Relaxed structures from a DFT study of interstitial O near the interface of amorphous Al2O3 on amorphous InGa3Zn2O8

They can include metastable forms and reference structures, such as a clean host or a free molecule. Learned potentials proposed many of the starting structures, and made any amorphous part.

A periodic cell (Al52Ga30In10O159Zn20, charge +2, net moment 2 μB), relaxed in HSE06:
271
Lattice="11 0 0 0 11 0 0 0 25.3497" pbc="T T T"
O 7.846 9.292 0.249
In 2.425 3.866 0.319
O 0.367 10.035 0.29
Zn 7.102 0.076 0.532
O 9.027 5.893 0.639
Zn 3.573 0.744 0.658
O 5.69 7.112 0.735
Ga 5.506 5.14 0.892
Ga 3.564 7.348 0.923
Ga 9.622 9.153 0.976
O 5.777 3.084 1.102
O 3.671 5.44 1.051
O 1.687 7.905 1.21
O 8.178 6.357 1.337
In 0.36 6.377 1.546
Zn 10.742 3.07 1.646
O 8.869 3.619 1.57
O 0.149 1.196 1.653
O 2.948 2.353 1.666
O 3.384 10.196 1.743
Zn 1.53 9.845 1.862
O 6.208 0.312 2.21
O 8.998 10.504 2.212
O 10.02 7.84 2.36
O 0.673 4.534 2.476
Ga 6.013 2.067 2.595
O 6.041 5.354 2.749
O 4.07 7.819 2.684
Ga 10.301 0.446 3.115
Zn 8.003 4.233 3.204
Ga 5.725 7.195 3.208
O 7.318 8.037 3.275
Ga 2.819 2.073 3.449
Ga 3.928 9.95 3.458
In 7.302 10.078 3.52
O 0.491 9.981 3.579
O 4.661 2.55 3.839
O 7.358 2.483 3.765
O 1.045 6.794 3.824
Zn 4.759 4.572 3.941
Ga 10.917 8.243 3.933
O 2.921 0.417 4.132
Ga 1.302 4.828 4.173
Zn 2.939 7.159 4.214
O 10.074 1.809 4.326
Zn 8.492 7.098 4.389
O 5.449 9.824 4.452
O 1.808 2.983 4.634
O 3.12 5.249 4.68
O 8.51 5.281 4.669
O 2.981 8.949 4.94
O 8.607 10.734 5.002
Ga 8.325 1.613 5.122
O 5.148 7.2 5.06
Zn 1.692 10.438 5.169
O 9.872 8.027 5.437
Ga 5.371 2.439 5.595
O 5.848 4.217 5.652
Zn 10.703 2.886 5.875
O 0.531 4.697 5.88
Ga 4.612 8.832 5.936
O 6.623 1.196 6.01
Zn 4.762 5.884 6.371
O 8.764 2.811 6.527
In 2.409 3.814 6.626
In 7.698 4.812 6.578
In 9.166 9.661 6.731
O 0.572 10.245 6.676
O 3.991 2.395 6.795
Zn 10.764 6.254 6.773
O 4.505 10.438 6.963
O 7.121 9.22 7.216
Ga 6.277 10.836 7.238
O 1.383 7.058 7.42
O 0.93 2.438 7.5
O 9.18 5.77 7.597
O 6.236 6.078 7.641
O 3.639 5.077 7.744
O 4.212 8.056 7.74
Ga 0.892 8.727 7.797
Zn 1.439 0.549 7.868
O 8.996 0.245 8.166
O 10.125 8.689 8.368
Ga 4.472 1.898 8.496
In 8.066 2.134 8.496
O 6.15 1.109 8.648
O 7.108 3.985 8.74
Zn 2.919 6.711 8.719
Ga 3.863 9.798 8.655
In 6.18 7.856 8.785
O 3.174 0.729 8.933
Ga 5.385 4.848 8.897
O 2.027 9.573 8.9
Ga 0.365 2.744 9.284
Zn 8.836 5.088 9.351
O 9.62 3.199 9.555
O 4.534 3.293 9.681
O 5.443 9.665 9.656
O 0.289 0.89 9.781
O 1.633 3.963 9.832
Ga 9.492 7.883 9.879
Ga 9.621 10.977 9.902
O 4.84 6.299 9.958
O 7.776 7.29 9.965
Zn 1.99 0.1 10.442
O 10.076 6.245 10.434
Zn 6.273 0.195 10.569
O 8.193 1.011 10.595
O 2.111 6.95 10.609
Ga 3.102 3.351 10.844
O 9.814 9.445 10.957
In 0.783 5.427 11.187
O 3.002 9.796 11.366
O 2.46 1.784 11.571
In 9.135 2.58 11.711
Zn 7.844 6.328 11.764
Ga 4.442 6.368 11.771
Ga 2.208 8.284 11.917
O 10.97 3.555 11.973
O 3.547 4.681 12.045
O 5.322 1 12.067
O 8.173 4.442 12.122
O 6.074 6.916 12.407
Zn 3.723 0.09 12.612
O 10.313 1.098 12.833
Ga 9.864 9.069 12.826
Ga 1.104 1.543 12.856
O 3.488 7.448 12.993
O 8.487 7.849 12.957
O 0.634 8.306 12.991
O 0.66 5.627 13.29
Ga 6.185 1.849 13.412
O 1.982 0.059 13.54
Ga 6.729 8.242 13.546
O 8.03 2.103 13.621
O 5.989 3.657 13.67
Al 0.06 4.049 13.695
Zn 4.118 4.142 13.779
Al 7.811 4.084 13.827
O 6.541 10.032 13.786
O 1.286 2.857 14.087
Al 0.72 7.04 14.276
O 9.718 10.021 14.393
Ga 9.447 0.941 14.587
O 9.543 4.032 14.585
O 7.501 5.593 14.792
Al 3.747 7.486 14.846
O 4.219 5.697 15.031
O 5.521 1.353 15.117
O 5.791 7.604 15.098
O 3.378 9.296 15.085
Al 2.009 10.46 15.178
O 2.097 6.775 15.281
O 10.332 7.269 15.294
Al 6.482 10.837 15.322
O 3.304 3.424 15.505
Al 5.89 5.779 15.636
Al 8.782 6.478 15.731
O 8.084 0.354 15.907
O 10.547 1.903 15.889
Al 1.453 2.508 15.859
Al 2.565 5.113 15.888
Al 9.961 8.982 15.874
O 2.289 0.955 16.05
O 0.857 4.273 16.135
O 8.299 8.211 16.086
O 0.667 9.641 16.055
Al 4.809 2.692 16.167
Al 9.876 3.574 16.396
O 5.855 4.113 16.488
O 5.761 9.799 16.524
Al 6.622 8.21 16.725
Al 4.092 9.359 16.726
O 8.165 2.859 16.934
O 9.048 5.178 16.931
O 4.093 7.644 16.979
O 6.753 6.363 17.175
Al 7.392 4.4 17.35
Al 8.057 1.203 17.469
O 4.365 1.916 17.646
O 2.694 5.305 17.624
O 2.913 10.177 17.623
O 1.605 2.523 17.814
Al 1.159 9.597 17.797
Al 2.731 1.004 17.911
Al 2.943 6.978 18.131
O 10.365 3.46 18.249
Al 1.246 4.341 18.233
O 10.286 9.093 18.186
O 6.624 0.612 18.331
O 1.476 7.935 18.259
O 9.439 0.81 18.499
O 6.933 8.529 18.45
O 0.964 0.199 18.608
Al 0 1.805 18.57
O 0.194 5.718 18.643
Al 7.345 6.835 18.91
Al 9.551 5.043 19.003
Al 10.831 7.425 18.999
O 7.602 4.729 19.083
O 9.073 6.838 19.128
Al 5.191 1.514 19.177
Al 6.473 10.054 19.357
Al 9.55 10.246 19.361
O 4.824 9.342 19.626
O 3.479 0.889 19.655
O 3.596 6.801 19.738
O 1.97 4.25 20.016
O 6.003 2.886 20.1
O 6.073 6.426 20.073
O 8.044 10.037 20.225
O 0.537 1.898 20.289
Al 1.068 0.149 20.481
Al 6.213 4.682 20.454
O 5.79 0.428 20.621
Al 5.003 7.813 20.587
O 2.165 9.716 20.582
Al 3.042 5.483 20.738
O 0.251 7.47 20.731
Al 3.84 10.418 20.654
O 9.833 4.717 20.785
O 10.513 10.345 20.8
Al 1.416 3.059 21.21
Al 6.583 1.797 21.417
O 4.469 4.608 21.354
Al 1.823 8.133 21.528
Al 0.211 5.795 21.577
O 6.326 8.53 21.628
O 3.705 8.219 21.843
O 8.282 2.188 21.914
O 1.974 6.272 21.882
Al 7.724 9.463 21.863
Al 8.836 3.943 22.013
O 7.252 4.783 21.974
O 2.807 2.422 22.156
O 1.117 0.376 22.28
O 0.65 4.054 22.408
O 3.982 10.9 22.48
Al 4.205 3.386 22.593
Al 10.749 10.162 22.587
O 9.225 9.018 22.709
O 5.684 2.409 22.826
O 7.193 10.955 22.877
Al 2.575 0.856 23.008
O 10.278 6.055 23.074
O 0.933 8.831 23.051
Al 8.489 1.156 23.381
Al 6.705 5.737 23.365
Al 4.312 7.873 23.421
Al 5.451 10.688 23.442
O 5.146 6.38 23.458
Al 9.478 7.495 23.599
O 10.04 0.468 23.838
O 9.261 3.811 23.782
Al 10.988 4.377 23.99
O 7.757 7.055 23.962
O 5.477 9.074 24.149
O 4.051 3.417 24.367
O 3.006 8.008 24.593
O 2.151 0.791 24.684
Al 5.641 2.513 24.695
O 7.604 1.815 24.808
O 6.681 4.553 24.764
Al 1.182 8.479 24.798
O 5.247 0.739 24.887
O 0.438 2.832 25.031
Al 6.692 8.094 24.994
O 10.393 7.852 25.079
Al 0.407 0.927 25.176
O 0.945 5.317 25.17
Ga 8.194 3.537 25.269

A periodic cell (Al52Ga30In10O159Zn20, charge +1, net moment 1 μB), relaxed in HSE06:
271
Lattice="11 0 0 0 11 0 0 0 25.3497" pbc="T T T"
O 7.854 9.322 0.219
In 2.532 3.904 0.27
O 0.331 9.993 0.26
Zn 7.211 0.161 0.575
Zn 3.607 0.772 0.66
O 9.121 5.524 0.697
O 5.658 7.145 0.692
Ga 3.541 7.337 0.94
Ga 5.603 5.208 0.979
O 3.714 5.452 1.046
Ga 9.595 9.154 0.951
O 5.798 3.163 1.144
O 1.624 7.861 1.197
O 8.099 5.826 1.443
In 0.214 6.347 1.414
Zn 10.932 3.009 1.548
O 8.975 3.118 1.55
O 0.28 1.114 1.659
O 2.949 2.391 1.654
O 3.337 10.228 1.739
Zn 1.489 9.849 1.858
O 6.235 0.381 2.217
O 8.976 10.538 2.167
O 9.905 7.814 2.393
O 0.517 4.568 2.485
Ga 6.036 2.139 2.619
O 3.974 7.877 2.706
O 5.9 5.507 2.836
Ga 10.275 0.478 3.076
O 7.213 8.092 3.203
Zn 8.66 3.747 3.307
Zn 8.462 6.698 3.332
Ga 5.611 7.29 3.31
Ga 2.806 2.097 3.44
Ga 3.869 9.962 3.456
In 7.271 10.098 3.523
O 0.409 9.963 3.563
O 0.995 6.811 3.823
O 7.301 2.474 3.898
O 4.644 2.575 3.857
Zn 4.715 4.598 3.964
Ga 10.826 8.222 3.987
O 2.861 0.438 4.118
Ga 1.236 4.873 4.145
O 9.979 1.903 4.249
Zn 2.859 7.191 4.261
O 5.402 9.849 4.44
O 8.695 5.228 4.466
O 1.75 3.012 4.588
O 3.064 5.264 4.71
O 2.933 8.988 4.972
O 8.616 10.727 4.989
O 5.06 7.262 5.125
Zn 1.616 10.449 5.134
Ga 8.293 1.565 5.209
Ga 5.413 2.472 5.592
O 10 8.049 5.584
O 5.865 4.264 5.664
Zn 10.686 2.938 5.87
O 0.504 4.74 5.868
Ga 4.566 8.896 5.965
O 6.613 1.197 6.099
In 7.744 4.936 6.377
Zn 4.761 5.918 6.413
O 8.752 2.858 6.516
In 2.404 3.884 6.574
Zn 10.707 6.378 6.62
In 9.103 9.597 6.717
O 0.58 10.32 6.698
O 3.994 2.449 6.768
O 4.496 10.476 7.004
O 7.077 9.211 7.235
Ga 6.273 10.842 7.345
O 0.928 2.489 7.467
O 9.17 5.776 7.526
O 1.324 7.096 7.455
O 6.264 6.077 7.642
Zn 1.474 0.615 7.819
O 3.621 5.111 7.756
O 4.192 8.078 7.772
Ga 0.858 8.782 7.787
O 8.89 0.266 8.109
Ga 4.435 1.93 8.473
In 8.034 2.192 8.493
O 10.106 8.828 8.451
O 6.115 1.159 8.697
Zn 2.862 6.737 8.704
Ga 3.842 9.805 8.685
In 6.161 7.855 8.793
O 3.139 0.759 8.925
O 7.104 4.013 8.878
Ga 5.405 4.858 8.914
O 2.017 9.56 8.928
Ga 0.351 2.759 9.248
Zn 8.791 5.117 9.277
O 9.618 3.221 9.54
O 0.255 0.896 9.732
O 4.5 3.314 9.669
O 5.449 9.699 9.651
O 1.614 3.964 9.838
Ga 9.598 10.952 9.818
Ga 9.485 7.911 9.907
O 4.859 6.313 9.968
O 7.767 7.323 9.977
Zn 1.931 0.079 10.411
O 10.048 6.247 10.402
Zn 6.28 0.23 10.575
O 8.204 1.007 10.577
O 2.098 6.941 10.619
Ga 3.083 3.356 10.84
O 9.8 9.473 10.982
In 0.748 5.428 11.168
O 2.982 9.809 11.359
O 2.45 1.775 11.563
In 9.137 2.573 11.687
Zn 7.858 6.312 11.752
Ga 4.457 6.36 11.774
Ga 2.213 8.282 11.912
O 10.971 3.543 11.973
O 3.56 4.673 12.048
O 5.325 1.011 12.08
O 8.197 4.436 12.144
O 6.092 6.893 12.423
Zn 3.7 0.128 12.573
O 10.316 1.099 12.846
Ga 9.868 9.081 12.834
Ga 1.101 1.546 12.855
O 3.506 7.453 12.986
O 8.509 7.835 12.963
O 0.642 8.31 12.996
O 0.639 5.628 13.278
Ga 6.197 1.845 13.425
O 1.984 0.065 13.544
Ga 6.753 8.227 13.55
O 8.041 2.097 13.627
O 6.002 3.652 13.691
Al 0.059 4.044 13.686
Zn 4.132 4.134 13.777
Al 7.829 4.072 13.838
O 6.572 10.019 13.79
O 1.294 2.863 14.089
Al 0.725 7.036 14.27
O 9.733 10.015 14.413
Ga 9.459 0.936 14.592
O 9.559 4.02 14.6
O 7.52 5.582 14.804
Al 3.761 7.478 14.837
O 4.236 5.69 15.03
O 5.537 1.341 15.127
O 5.809 7.593 15.103
O 3.393 9.285 15.086
Al 2.027 10.453 15.175
O 2.111 6.761 15.263
O 10.352 7.26 15.311
Al 6.5 10.825 15.325
O 3.321 3.415 15.505
Al 5.906 5.77 15.638
Al 8.8 6.469 15.74
O 8.098 0.349 15.911
O 10.566 1.893 15.897
Al 1.469 2.5 15.859
Al 2.583 5.107 15.887
Al 9.98 8.973 15.894
O 2.308 0.947 16.05
O 8.315 8.2 16.092
O 0.691 9.631 16.055
Al 4.825 2.684 16.169
O 0.881 4.264 16.152
Al 9.891 3.561 16.404
O 5.868 4.105 16.496
O 5.778 9.785 16.524
Al 6.639 8.198 16.732
Al 4.11 9.346 16.726
O 8.178 2.848 16.941
O 9.065 5.167 16.939
O 4.107 7.633 16.981
O 6.769 6.352 17.18
Al 7.406 4.392 17.355
Al 8.069 1.192 17.475
O 4.382 1.905 17.646
O 2.717 5.301 17.621
O 2.932 10.168 17.62
O 1.623 2.508 17.816
Al 1.182 9.586 17.793
Al 2.75 0.993 17.913
Al 2.963 6.97 18.14
Al 1.266 4.332 18.224
O 10.298 9.082 18.169
O 6.641 0.59 18.331
O 10.383 3.445 18.251
O 1.494 7.926 18.258
O 9.458 0.797 18.496
O 6.955 8.516 18.455
O 0.979 0.182 18.609
Al 0.02 1.79 18.569
O 0.213 5.707 18.635
Al 7.36 6.821 18.92
Al 9.57 5.032 19
Al 10.849 7.412 18.997
O 7.622 4.718 19.086
O 9.091 6.828 19.126
Al 5.211 1.495 19.174
Al 6.488 10.03 19.375
Al 9.568 10.233 19.358
O 4.832 9.319 19.62
O 3.497 0.873 19.653
O 3.607 6.791 19.748
O 2 4.234 20
O 6.031 2.86 20.092
O 6.08 6.403 20.067
O 8.068 10.04 20.229
O 0.558 1.877 20.288
Al 1.085 0.128 20.486
Al 6.229 4.66 20.459
O 5.798 0.401 20.609
Al 5.022 7.796 20.599
O 2.188 9.703 20.585
Al 3.061 5.466 20.743
O 0.273 7.456 20.725
Al 3.87 10.403 20.663
O 9.855 4.708 20.775
O 10.533 10.315 20.797
Al 1.451 3.04 21.191
O 4.485 4.573 21.337
Al 6.615 1.758 21.409
Al 1.845 8.12 21.532
Al 0.227 5.784 21.58
O 6.368 8.52 21.587
O 8.311 2.178 21.872
O 1.993 6.262 21.882
O 3.724 8.222 21.852
Al 7.743 9.469 21.873
Al 8.852 3.932 21.998
O 7.274 4.78 21.972
O 2.826 2.392 22.149
O 1.13 0.349 22.284
O 0.692 4.047 22.375
O 4.015 10.898 22.484
Al 4.24 3.341 22.57
Al 10.752 10.136 22.59
O 9.233 8.986 22.723
O 5.719 2.385 22.803
O 7.214 10.98 22.859
Al 2.594 0.826 23.008
O 10.276 6.024 23.067
O 0.936 8.803 23.054
Al 8.514 1.202 23.38
Al 6.707 5.714 23.38
O 5.156 6.381 23.399
Al 4.328 7.88 23.437
Al 5.478 10.736 23.48
Al 9.463 7.448 23.617
O 9.318 3.72 23.742
O 10.047 0.454 23.825
Al 0.031 4.301 23.963
O 7.754 7.029 23.997
O 5.503 9.092 24.123
O 4.102 3.41 24.334
O 3.013 8.015 24.606
O 2.18 0.712 24.68
Al 5.736 2.583 24.702
O 6.699 4.488 24.731
O 7.616 1.858 24.79
Al 1.186 8.458 24.8
O 5.274 0.796 24.906
O 0.505 2.764 24.974
Al 6.701 8.108 25
Al 0.44 0.875 25.15
O 0.991 5.255 25.123
O 10.376 7.795 25.103
Ga 8.296 3.608 25.301

A periodic cell (Al52Ga30In10O159Zn20, charge +1, net moment 1 μB), relaxed in HSE06:
271
Lattice="11 0 0 0 11 0 0 0 25.3497" pbc="T T T"
O 7.853 9.323 0.219
In 2.531 3.904 0.272
O 0.331 9.993 0.26
Zn 7.211 0.163 0.575
Zn 3.606 0.772 0.661
O 9.12 5.524 0.697
O 5.658 7.146 0.692
Ga 3.54 7.337 0.941
Ga 5.602 5.209 0.98
O 3.714 5.452 1.046
Ga 9.595 9.154 0.952
O 5.797 3.163 1.145
O 1.624 7.861 1.198
O 8.098 5.826 1.442
In 0.213 6.347 1.415
Zn 10.932 3.008 1.548
O 8.975 3.117 1.549
O 0.28 1.114 1.659
O 2.949 2.39 1.655
O 3.337 10.228 1.739
Zn 1.488 9.849 1.859
O 6.235 0.381 2.217
O 8.976 10.537 2.169
O 9.905 7.814 2.394
O 0.517 4.567 2.485
Ga 6.036 2.139 2.619
O 3.973 7.877 2.706
O 5.9 5.507 2.837
Ga 10.275 0.478 3.077
O 7.213 8.092 3.204
Zn 8.662 3.745 3.308
Zn 8.461 6.696 3.331
Ga 5.611 7.29 3.31
Ga 2.806 2.097 3.44
Ga 3.869 9.962 3.456
In 7.272 10.098 3.523
O 0.409 9.963 3.564
O 0.995 6.811 3.824
O 7.301 2.474 3.899
O 4.644 2.576 3.858
Zn 4.715 4.598 3.963
Ga 10.826 8.222 3.988
O 2.861 0.437 4.119
Ga 1.236 4.873 4.145
O 9.979 1.904 4.249
Zn 2.859 7.191 4.262
O 5.402 9.849 4.441
O 8.696 5.227 4.466
O 1.749 3.011 4.589
O 3.064 5.264 4.71
O 2.933 8.988 4.973
O 8.615 10.727 4.99
O 5.06 7.262 5.126
Zn 1.616 10.448 5.135
Ga 8.293 1.565 5.21
Ga 5.414 2.473 5.592
O 10.002 8.05 5.587
O 5.866 4.265 5.664
Zn 10.686 2.938 5.87
O 0.504 4.74 5.869
Ga 4.566 8.895 5.966
O 6.614 1.198 6.101
In 7.745 4.936 6.376
Zn 4.762 5.917 6.413
O 8.753 2.858 6.516
In 2.405 3.884 6.574
Zn 10.707 6.378 6.621
In 9.104 9.598 6.717
O 0.58 10.321 6.699
O 3.995 2.449 6.768
O 4.497 10.475 7.005
O 7.078 9.211 7.236
Ga 6.274 10.842 7.345
O 0.929 2.489 7.467
O 9.17 5.776 7.526
O 1.323 7.096 7.458
O 6.265 6.077 7.642
Zn 1.475 0.615 7.819
O 3.621 5.112 7.756
O 4.192 8.078 7.773
Ga 0.858 8.783 7.788
O 8.89 0.266 8.11
Ga 4.436 1.931 8.474
In 8.034 2.192 8.493
O 10.106 8.831 8.454
O 6.115 1.159 8.698
Zn 2.863 6.737 8.704
Ga 3.843 9.805 8.686
In 6.162 7.855 8.793
O 3.14 0.76 8.926
O 7.105 4.012 8.881
Ga 5.406 4.858 8.914
O 2.017 9.562 8.928
Ga 0.351 2.759 9.248
Zn 8.792 5.119 9.278
O 9.618 3.222 9.541
O 0.255 0.896 9.733
O 4.5 3.314 9.67
O 5.45 9.698 9.653
O 1.614 3.964 9.839
Ga 9.599 10.951 9.817
Ga 9.486 7.911 9.909
O 4.86 6.313 9.969
O 7.768 7.321 9.977
Zn 1.931 0.08 10.412
O 10.051 6.247 10.401
Zn 6.28 0.23 10.575
O 8.204 1.007 10.578
O 2.102 6.94 10.622
Ga 3.084 3.356 10.841
O 9.799 9.473 10.984
In 0.749 5.428 11.169
O 2.982 9.809 11.36
O 2.451 1.775 11.564
In 9.138 2.572 11.687
Zn 7.857 6.311 11.753
Ga 4.455 6.361 11.774
Ga 2.213 8.283 11.914
O 10.972 3.542 11.974
O 3.559 4.673 12.049
O 5.326 1.011 12.081
O 8.198 4.437 12.145
O 6.091 6.893 12.424
Zn 3.7 0.129 12.574
O 10.316 1.099 12.847
Ga 9.868 9.081 12.837
Ga 1.101 1.548 12.856
O 3.505 7.454 12.988
O 8.509 7.835 12.965
O 0.642 8.31 12.998
O 0.639 5.629 13.279
Ga 6.198 1.845 13.425
O 1.984 0.066 13.544
O 8.041 2.097 13.627
Ga 6.752 8.227 13.55
O 6.003 3.652 13.691
Al 0.059 4.044 13.687
Zn 4.133 4.134 13.777
Al 7.83 4.072 13.839
O 6.572 10.019 13.791
O 1.294 2.863 14.09
Al 0.725 7.036 14.272
O 9.733 10.014 14.416
Ga 9.459 0.935 14.593
O 9.559 4.02 14.601
O 7.52 5.581 14.805
Al 3.761 7.479 14.838
O 4.236 5.69 15.031
O 5.537 1.341 15.127
O 5.808 7.593 15.104
O 3.393 9.286 15.087
Al 2.028 10.454 15.175
O 2.111 6.761 15.264
O 10.352 7.26 15.313
Al 6.5 10.825 15.326
O 3.321 3.416 15.506
Al 5.906 5.77 15.639
Al 8.8 6.469 15.74
O 8.098 0.349 15.912
O 10.566 1.893 15.899
Al 1.469 2.5 15.86
Al 2.583 5.107 15.887
Al 9.981 8.973 15.899
O 2.308 0.948 16.05
O 8.314 8.2 16.092
O 0.692 9.631 16.054
Al 4.825 2.683 16.169
O 0.881 4.264 16.154
Al 9.892 3.562 16.405
O 5.868 4.105 16.497
O 5.778 9.785 16.524
Al 6.639 8.198 16.732
Al 4.11 9.346 16.727
O 8.178 2.849 16.941
O 9.065 5.167 16.94
O 4.106 7.633 16.981
O 6.768 6.352 17.181
Al 7.406 4.392 17.356
Al 8.069 1.193 17.476
O 4.382 1.905 17.647
O 2.717 5.301 17.622
O 2.933 10.168 17.621
O 1.623 2.508 17.817
Al 1.183 9.587 17.793
Al 2.751 0.993 17.914
Al 2.962 6.97 18.14
Al 1.266 4.332 18.224
O 10.296 9.082 18.165
O 6.64 0.59 18.331
O 10.383 3.446 18.251
O 1.493 7.926 18.258
O 9.458 0.798 18.496
O 6.954 8.515 18.456
O 0.978 0.181 18.609
Al 0.02 1.791 18.569
O 0.213 5.708 18.634
Al 7.36 6.821 18.921
Al 9.57 5.033 19
Al 10.849 7.412 18.997
O 7.622 4.718 19.087
O 9.091 6.829 19.126
Al 5.211 1.495 19.175
Al 6.487 10.03 19.376
Al 9.568 10.233 19.357
O 4.832 9.319 19.62
O 3.497 0.873 19.654
O 3.606 6.791 19.749
O 1.999 4.234 20
O 6.031 2.86 20.092
O 6.079 6.403 20.067
O 8.069 10.041 20.228
O 0.558 1.877 20.288
Al 1.085 0.128 20.486
Al 6.229 4.66 20.46
O 5.798 0.401 20.61
Al 5.021 7.797 20.599
O 2.188 9.704 20.585
Al 3.061 5.466 20.744
O 0.273 7.456 20.725
Al 3.87 10.403 20.664
O 9.855 4.708 20.776
O 10.533 10.313 20.796
Al 1.451 3.04 21.191
O 4.485 4.573 21.337
Al 6.615 1.758 21.41
Al 1.845 8.121 21.533
Al 0.227 5.784 21.581
O 6.368 8.521 21.586
O 8.311 2.178 21.872
O 1.993 6.263 21.882
O 3.724 8.223 21.852
Al 7.743 9.47 21.873
Al 8.851 3.932 21.998
O 7.274 4.78 21.973
O 2.825 2.392 22.149
O 1.129 0.349 22.284
O 0.692 4.047 22.376
O 4.015 10.898 22.484
Al 4.24 3.341 22.571
Al 10.752 10.136 22.59
O 9.233 8.986 22.723
O 5.719 2.385 22.804
O 7.214 10.98 22.859
Al 2.594 0.826 23.008
O 10.275 6.024 23.067
O 0.935 8.803 23.054
Al 8.514 1.202 23.381
Al 6.706 5.714 23.38
O 5.156 6.382 23.398
Al 4.328 7.88 23.438
Al 5.478 10.736 23.48
Al 9.462 7.449 23.617
O 9.318 3.72 23.742
O 10.047 0.454 23.825
Al 0.03 4.301 23.963
O 7.753 7.03 23.997
O 5.503 9.093 24.123
O 4.101 3.411 24.334
O 3.012 8.015 24.607
O 2.18 0.712 24.681
Al 5.735 2.584 24.702
O 6.699 4.488 24.731
O 7.615 1.858 24.79
Al 1.185 8.458 24.801
O 5.274 0.797 24.907
O 0.505 2.763 24.974
Al 6.701 8.11 25.001
O 0.991 5.255 25.123
O 10.375 7.796 25.104
Al 0.44 0.875 25.15
Ga 8.296 3.607 25.302
